Crystal record: AgCa2AlTe4 (I-42m)

AgCa2AlTe4 was derived from AgZn2AlTe4 (I-42m; itself a constructed crystal) by replacing Zn by Ca.

r2SCAN: meta-GGA DFT (our DFT code), gave the structure
HSE06: hybrid DFT (our DFT code), relaxed for itself
PBEsol: plane-wave DFT (our DFT code), relaxed for itself
MACE-MPA-0: machine-learned potential, relaxed for itself

Computing times, on virtual CPUs of a shared AMD EPYC server
Method | k-points | One run
r2SCAN (our DFT code) | 9×9×9 | 3 min on 2 CPUs
PBEsol (our DFT code) | 9×9×9 | 3.6 min on 1 CPU
MS-PBEl (VASP) | 9×9×9 | not given
r2SCAN+rVV10 (our DFT code) | 9×9×9 | 80 s on 2 CPUs
DSH (VASP) | 5×5×5 | not given
HSE06 (our DFT code) | 9×9×9 | 2.2 min on 16 CPUs
HSE06 (VASP) | 5×5×5 | not given
MACE-MPA-0 | n/a | under 1 s on 1 CPU
One run is the wall time to compute the 8-atom cell from scratch, at fixed geometry with those k-points, plus any analysis of its bands, orbitals and charges, which differs between methods. One run of DSH (VASP) leaves out the run for its permittivity.

Spin-orbit coupling is left out of the properties listed below, though the crystal holds Te.

Band gap (eV): r2SCAN gives 2.02, HSE06 gives 2.43, PBEsol gives 1.59
Formation energy (eV/atom): r2SCAN gives −0.998, HSE06 gives −1.004, PBEsol gives −0.778, MACE-MPA-0 gives −0.858
Volume per atom (Å³): r2SCAN gives 37.25, HSE06 gives 37.48, PBEsol gives 35.98, MACE-MPA-0 gives 38.35
Bulk modulus (GPa): r2SCAN gives 33, MACE-MPA-0 gives 32
Harmonic-mean electron mass (m_e): r2SCAN gives 0.227
Harmonic-mean hole mass (m_e): r2SCAN gives 2.18
Shear modulus (GPa): r2SCAN gives 4, MACE-MPA-0 gives 7
Debye temperature from elasticity (K): r2SCAN gives 102, MACE-MPA-0 gives 132
Highest TO phonon at Γ (cm⁻¹): PBEsol gives 292, MACE-MPA-0 gives 260

In r2SCAN the gap is indirect; the valence edge is mainly Te p.

At 0 K, PBEsol finds almost no stiffness against one strain.

The crystal is tetragonal, I-42m (No. 121), with a = 6.643 Å, c = 13.508 Å. Its sites are Al 2b (0, 0, 1/2); Ca 4d (0, 1/2, 1/4); Ag 2a (0, 0, 0); Te 8i (0.266, 0.266, 0.1073). Ca has 4 Te at 3.04 Å; Al has 4 Te at 2.64 Å; Ag has 4 Te at 2.89 Å.